Relaxed structures from a DFT study of the aqueous oxidation of the Si-H bond of SiH-H on an edge of a ten-atom cage cut from silicon and capped with H, as on a (100) face (a cluster model of silicon) by HO2⁻; 3 further explicit waters, multistep oxidation

They can include metastable forms and fragments. Learned potentials proposed many of the starting structures.

The reactants' complex (23 H, 5 O and 10 Si atoms, charge -1, singlet), relaxed in B3LYP-D4 in a continuum of water:
38
pbc="F F F"
Si -0.112 2.847 -2.32
Si 0.441 3.77 -0.233
Si -1.213 3.174 1.325
Si -1.32 0.833 1.51
Si -1.901 0.009 -0.605
Si -0.213 0.505 -2.15
Si 1.923 -0.206 -1.504
Si 2.414 0.588 0.641
Si 2.52 2.93 0.467
Si 0.787 0.148 2.265
H 1.117 1.034 3.426
O 0.234 -2.189 0.308
O 1.363 -3.006 0.757
O -0.335 -3.529 -1.835
O -1.589 -3.192 1.833
O -2.269 -4.866 -0.309
H -1.425 3.392 -2.769
H 0.909 3.247 -3.33
H 0.51 5.257 -0.345
H -0.896 3.783 2.648
H -2.528 3.72 0.883
H -2.371 0.473 2.507
H -3.127 0.743 -1.04
H -2.25 -1.432 -0.583
H -0.565 -0.06 -3.487
H 2.166 -1.655 -1.692
H 2.874 0.496 -2.423
H 3.745 0.086 1.094
H 2.879 3.535 1.782
H 3.569 3.334 -0.513
H 0.832 -1.235 2.805
H -0.106 -2.944 -1.028
H 1.579 -2.613 1.62
H -0.717 -2.928 -2.49
H -0.889 -2.732 1.238
H -2.276 -2.527 1.986
H -1.637 -4.46 -0.947
H -2.124 -4.331 0.505

The products' complex (23 H, 5 O and 10 Si atoms, charge -1, singlet), relaxed in B3LYP-D4 in a continuum of water:
38
pbc="F F F"
Si 3.425 1.448 -2.117
Si 2.905 0.66 0.032
Si 1.263 2.048 0.972
Si -0.682 1.988 -0.339
Si -0.136 2.79 -2.478
Si 1.5 1.424 -3.458
Si 0.685 -0.772 -3.588
Si 0.134 -1.556 -1.445
Si 2.084 -1.532 -0.139
Si -1.53 -0.217 -0.432
H -2.226 -0.985 4.156
O -1.045 -2.968 2.157
O -1.943 -0.768 1.027
O -4.281 -1.623 2.025
O -2.418 -1.921 4.389
O -1.853 0.604 3.269
H 3.965 2.835 -2.031
H 4.48 0.593 -2.73
H 4.135 0.679 0.878
H 1.795 3.437 1.074
H 0.967 1.588 2.36
H -1.687 2.914 0.268
H -1.348 2.806 -3.345
H 0.37 4.19 -2.398
H 1.834 1.927 -4.823
H -0.516 -0.8 -4.47
H 1.716 -1.647 -4.216
H -0.332 -2.972 -1.567
H 3.135 -2.406 -0.735
H 1.798 -2.058 1.227
H -2.683 -0.181 -1.393
H -1.334 -2.135 1.672
H -3.467 -1.288 1.56
H -3.942 -1.821 2.917
H -1.902 -2.415 3.714
H -0.082 -2.897 2.222
H -0.938 0.892 3.405
H -1.847 0.136 2.379

An intermediate (23 H, 5 O and 10 Si atoms, charge -1, singlet), relaxed in B3LYP-D4 in a continuum of water:
38
pbc="F F F"
Si 2.549 -2.139 -2.694
Si 0.755 -1.031 -3.721
Si -1.209 -1.562 -2.557
Si -1.121 -0.996 -0.278
Si 0.789 -1.979 0.675
Si 2.757 -1.42 -0.47
Si 2.944 0.916 -0.415
Si 0.94 1.819 -1.245
Si 1.041 1.287 -3.531
Si -1.157 1.338 0.112
H -0.43 1.959 1.261
O -2.666 1.021 1.15
O -3.168 2.252 1.756
O -0.648 -0.018 4.32
O -2.948 -0.789 3.106
O -1.593 2.536 3.977
H 2.34 -3.615 -2.742
H 3.811 -1.854 -3.436
H 0.636 -1.485 -5.139
H -1.476 -3.027 -2.663
H -2.366 -0.872 -3.2
H -2.277 -1.723 0.337
H 0.616 -3.462 0.692
H 0.913 -1.549 2.1
H 3.922 -2.105 0.166
H 3.161 1.311 1.011
H 4.184 1.323 -1.144
H 1.18 3.308 -1.208
H -0.07 1.937 -4.292
H 2.303 1.688 -4.226
H -1.893 2.277 -0.786
H -2.591 2.356 2.56
H 0.088 -0.24 3.729
H -1.448 -0.416 3.888
H -2.973 -1.672 2.708
H -2.865 -0.16 2.336
H -0.864 3.133 3.75
H -1.166 1.653 4.113
